Relaxed structures: In0.3125Ga0.6875As/GaAs0.9375P0.0625 on GaAs(001)

Each layer is strained to the substrate's lattice, and an alloy is one quasirandom cell.

A superlattice of the two layers (As47Ga39In9P), relaxed in r2SCAN:
96
Lattice="7.9917 0 0 0 7.9917 0 0 0 34.6369" pbc="T T T"
In 0.031 4 0.783
Ga 3.96 4.015 0.8
In 0.038 7.984 0.779
In 3.96 7.98 0.8
As 5.904 4.079 2.253
As 6.002 7.905 2.347
As 2.08 3.989 2.381
As 1.992 0.011 2.475
In 5.982 2.021 3.811
Ga 2.007 5.977 3.824
Ga 5.981 5.97 3.771
Ga 2.014 2.018 3.853
As 4.02 5.988 5.221
As 7.964 5.973 5.208
As 0.08 2.007 5.333
As 3.918 1.999 5.351
Ga 4.002 4.032 6.68
Ga 7.983 4.027 6.684
Ga 4.002 7.951 6.677
Ga 7.983 7.951 6.681
As 2 4.095 8.04
As 5.975 -0.001 8.127
As 5.989 3.997 8.109
As 2.01 7.889 8.058
Ga 2.015 5.979 9.533
Ga 5.976 5.981 9.541
In 2.02 2.008 9.554
Ga 5.969 2.013 9.552
As 0.014 5.992 10.888
As 7.893 1.991 11.01
As 3.981 5.913 10.978
As 4.09 2.094 11.106
In 0.01 4.034 12.567
Ga 3.997 4.047 12.563
In 0.011 7.945 12.575
In 3.994 7.957 12.571
As 2.096 4.002 14.118
As 5.903 4.12 14.062
As 2.005 0.007 14.223
As 5.997 7.873 14.169
Ga 2.027 2.027 15.587
In 5.979 2.028 15.572
Ga 2.02 5.976 15.582
Ga 5.977 5.967 15.625
As 0.014 5.966 16.997
As 3.986 5.988 17.04
As 0.096 2.023 17.063
As 3.911 2.005 17.109
Ga 0.023 7.977 18.413
Ga 0.025 4.009 18.462
Ga 3.976 4.012 18.476
Ga 3.975 7.976 18.464
As 6.008 0.001 19.825
As 6 3.995 19.845
As 1.996 4.013 19.893
As 1.986 7.973 19.872
Ga 6.002 1.994 21.25
Ga 5.998 5.998 21.244
Ga 1.992 1.993 21.263
Ga 1.995 5.998 21.295
As 4 1.995 22.655
As 7.989 1.996 22.679
As 4.009 5.996 22.666
As 7.981 5.995 22.672
Ga 4.001 0.002 24.066
Ga 4 3.993 24.065
Ga 7.989 4.004 24.08
Ga 7.989 7.983 24.081
As 2.004 4.005 25.476
As 5.989 4.003 25.482
As 2.005 7.982 25.473
As 5.987 7.983 25.478
Ga 1.997 1.995 26.862
Ga 5.994 1.995 26.862
Ga 2.041 5.996 26.901
Ga 5.951 5.996 26.901
As 3.998 1.995 28.253
As 7.989 1.989 28.27
P 3.997 5.996 28.253
As 7.99 6.003 28.272
Ga 3.999 4.041 29.604
Ga 3.999 7.946 29.613
Ga 7.987 0 29.697
Ga 7.987 3.996 29.658
As 2.014 3.998 31.018
As 5.975 4.004 31.039
As 2.033 7.991 31.057
As 5.956 7.984 31.077
Ga 2.036 2.017 32.447
Ga 2.017 5.976 32.432
Ga 5.952 2.016 32.463
Ga 5.966 5.976 32.478
As 0.006 1.999 33.789
As 0.02 5.99 33.789
As 3.985 2.092 33.924
As 3.964 5.906 33.894
